Relaxed structures: P4/nmm Ba2OTe(001) on Pm-3m Ca3BiN(110)

4 cells of Ba2OTe(001) on 3 of Ca3BiN(110), with [110] along [1-10]; the film is strained by +2.6% and −3.3% in the plane and +0.2% along its normal. The learned potential PET-MAD placed the film on the substrate, for up to three pairs of terminations. DFT then relaxed up to 6 Å on each side of the interface, with the rest of the substrate held and the rest of the film rigid, and the same atoms of each slab alone.

The interface (32 Ba, 21 Bi, 63 Ca, 21 N, 16 O and 16 Te atoms), relaxed in r2SCAN+rVV10:
169
Lattice="0 6.897 0 -14.6308 0 0 0 0 56" pbc="T T F"
Ca -12.195 5.337 6.898
Ca -7.319 5.337 6.898
Ca -2.442 5.337 6.898
Ca -9.753 3.282 8.217
Ca -4.876 3.282 8.217
Ca 0.001 3.282 8.217
N -12.196 3.603 8.257
N -7.319 3.603 8.257
N -2.442 3.603 8.257
Bi -9.756 6.813 8.251
Bi -4.879 6.813 8.251
Bi -0.002 6.813 8.251
Ca -12.191 1.623 9.781
Ca -7.314 1.623 9.781
Ca -2.437 1.623 9.781
Ca -12.191 5.089 10.089
Ca -7.314 5.089 10.089
Ca -2.437 5.089 10.089
N -12.194 0.005 11.689
Ca -9.753 0.014 11.672
N -7.317 0.005 11.689
Ca -4.876 0.014 11.672
N -2.44 0.005 11.689
Ca 0.001 0.014 11.672
Bi -9.756 3.398 11.687
Bi -4.88 3.398 11.687
Bi -0.003 3.398 11.687
Ca -12.192 1.724 13.379
Ca -7.315 1.724 13.379
Ca -2.438 1.724 13.379
Ca -12.192 5.173 13.379
Ca -7.315 5.173 13.379
Ca -2.438 5.173 13.379
Bi -9.754 0 15.104
Bi -4.877 0 15.104
Bi 0 0 15.104
N -12.192 3.449 15.104
Ca -9.754 3.449 15.104
N -7.315 3.449 15.104
Ca -4.877 3.449 15.104
N -2.438 3.449 15.104
Ca 0 3.449 15.104
Ca -12.192 1.724 16.828
Ca -7.315 1.724 16.828
Ca -2.438 1.724 16.828
Ca -12.192 5.173 16.828
Ca -7.315 5.173 16.828
Ca -2.438 5.173 16.828
N -12.192 0 18.552
Ca -9.754 0 18.552
N -7.315 0 18.552
Ca -4.877 0 18.552
N -2.438 0 18.552
Ca 0 0 18.552
Bi -9.754 3.449 18.552
Bi -4.877 3.449 18.552
Bi 0 3.449 18.552
Ca -12.192 1.724 20.276
Ca -7.315 1.724 20.276
Ca -2.438 1.724 20.276
Ca -12.192 5.173 20.276
Ca -7.315 5.173 20.276
Ca -2.438 5.173 20.276
Bi -9.754 0 22.001
Bi -4.877 0 22.001
Bi 0 0 22.001
N -12.192 3.449 22.001
Ca -9.754 3.449 22.001
N -7.315 3.449 22.001
Ca -4.877 3.449 22.001
N -2.438 3.449 22.001
Ca 0 3.449 22.001
Ca -12.192 1.724 23.725
Ca -7.315 1.724 23.725
Ca -2.438 1.724 23.725
Ca -12.192 5.173 23.725
Ca -7.315 5.173 23.725
Ca -2.438 5.173 23.725
Bi -9.755 3.416 25.341
Ca -9.755 0.012 25.419
N -12.219 6.889 25.414
N -7.29 6.889 25.413
Ca -4.86 0.003 25.452
Ca -0.018 0.003 25.451
Bi -4.849 3.39 25.49
Bi -0.029 3.39 25.49
N -2.439 6.871 25.519
Ca -12.219 5.093 27.009
Ca -7.291 5.094 27.008
Ca -2.439 5.03 27.087
Ca -12.233 1.592 27.282
Ca -7.277 1.592 27.281
Ca -2.439 1.61 27.408
Ca -9.755 3.232 28.527
Bi -9.754 6.835 28.727
N -12.108 3.538 28.758
N -7.402 3.537 28.755
Bi -14.507 6.815 28.965
Bi -5.005 6.814 28.964
Ca -14.555 3.302 29.095
Ca -4.956 3.302 29.089
N -2.441 3.601 29.116
Ca -11.931 5.121 30.226
Ca -7.58 5.115 30.225
Ca -2.441 5.603 30.172
Ba -2.451 2.768 32.408
Ba -9.766 2.562 32.497
Ba -13.6 6.751 32.635
Ba -5.932 6.754 32.634
Te -13.458 3.272 32.738
Te -6.074 3.275 32.743
Te -9.767 6.051 32.911
Te -2.451 6.319 33.181
O -9.764 2.768 34.915
O -2.45 2.9 34.933
O -13.442 6.486 35.043
O -6.086 6.488 35.041
Ba -11.612 4.618 35.767
Ba -7.95 4.609 35.766
Ba -4.295 4.641 35.836
Ba -0.633 4.632 35.835
Ba -11.584 1.168 35.99
Ba -7.938 1.157 35.991
Ba -4.227 1.219 35.973
Ba -0.664 1.208 35.976
O -13.429 2.884 36.791
O -6.113 2.884 36.791
O -9.771 6.332 36.791
O -2.456 6.332 36.791
Te -9.771 2.884 38.881
Te -2.456 2.884 38.881
Te -13.429 6.332 38.881
Te -6.113 6.332 38.881
Ba -13.429 2.884 39.236
Ba -6.113 2.884 39.236
Ba -9.771 6.332 39.236
Ba -2.456 6.332 39.236
Ba -9.771 2.884 42.559
Ba -2.456 2.884 42.559
Ba -13.429 6.332 42.559
Ba -6.113 6.332 42.559
Te -13.429 2.884 42.914
Te -6.113 2.884 42.914
Te -9.771 6.332 42.914
Te -2.456 6.332 42.914
O -9.771 2.884 45.004
O -2.456 2.884 45.004
O -13.429 6.332 45.004
O -6.113 6.332 45.004
Ba -11.607 1.158 45.886
Ba -7.946 1.158 45.881
Ba -4.292 1.158 45.886
Ba -0.631 1.158 45.881
Ba -11.604 4.607 45.881
Ba -7.949 4.606 45.886
Ba -4.289 4.607 45.881
Ba -0.634 4.606 45.886
O -13.422 2.887 46.788
O -6.107 2.887 46.788
O -9.764 6.336 46.788
O -2.449 6.336 46.788
Te -9.761 2.888 48.847
Te -2.446 2.888 48.847
Te -13.419 6.337 48.847
Te -6.104 6.337 48.847
Ba -13.424 2.888 49.173
Ba -6.109 2.888 49.173
Ba -9.767 6.337 49.173
Ba -2.451 6.337 49.173

The strained slab of P4/nmm Ba2OTe(001) alone (32 Ba, 16 O and 16 Te atoms), relaxed in r2SCAN+rVV10:
64
Lattice="0 6.897 0 -14.6308 0 0 0 0 30.24" pbc="T T F"
Ba -9.78 2.829 6.845
Ba -2.465 2.829 6.845
Ba -13.438 6.277 6.845
Ba -6.122 6.277 6.845
Te -13.435 2.829 7.168
Te -6.12 2.829 7.168
Te -9.777 6.277 7.168
Te -2.462 6.277 7.168
O -9.779 2.83 9.232
O -2.463 2.83 9.232
O -13.437 6.279 9.232
O -6.121 6.279 9.232
Ba -11.609 1.105 10.136
Ba -7.951 1.104 10.136
Ba -4.294 1.105 10.136
Ba -0.636 1.104 10.136
Ba -11.609 4.553 10.136
Ba -7.951 4.553 10.136
Ba -4.294 4.553 10.136
Ba -0.636 4.553 10.136
O -13.439 2.829 11.014
O -6.124 2.829 11.014
O -9.781 6.277 11.014
O -2.466 6.277 11.014
Te -9.781 2.829 13.104
Te -2.466 2.829 13.104
Te -13.439 6.277 13.104
Te -6.124 6.277 13.104
Ba -13.439 2.829 13.459
Ba -6.124 2.829 13.459
Ba -9.781 6.277 13.459
Ba -2.466 6.277 13.459
Ba -9.781 2.829 16.782
Ba -2.466 2.829 16.782
Ba -13.439 6.277 16.782
Ba -6.124 6.277 16.782
Te -13.439 2.829 17.137
Te -6.124 2.829 17.137
Te -9.781 6.277 17.137
Te -2.466 6.277 17.137
O -9.781 2.829 19.227
O -2.466 2.829 19.227
O -13.439 6.277 19.227
O -6.124 6.277 19.227
Ba -11.617 1.103 20.108
Ba -7.957 1.103 20.103
Ba -4.302 1.103 20.108
Ba -0.641 1.103 20.103
Ba -11.614 4.551 20.103
Ba -7.96 4.551 20.108
Ba -4.299 4.551 20.103
Ba -0.644 4.551 20.108
O -13.432 2.832 21.011
O -6.117 2.832 21.011
O -9.775 6.281 21.011
O -2.459 6.281 21.011
Te -9.772 2.833 23.069
Te -2.456 2.833 23.069
Te -13.429 6.282 23.069
Te -6.114 6.282 23.069
Ba -13.435 2.833 23.395
Ba -6.119 2.833 23.395
Ba -9.777 6.282 23.395
Ba -2.462 6.282 23.395
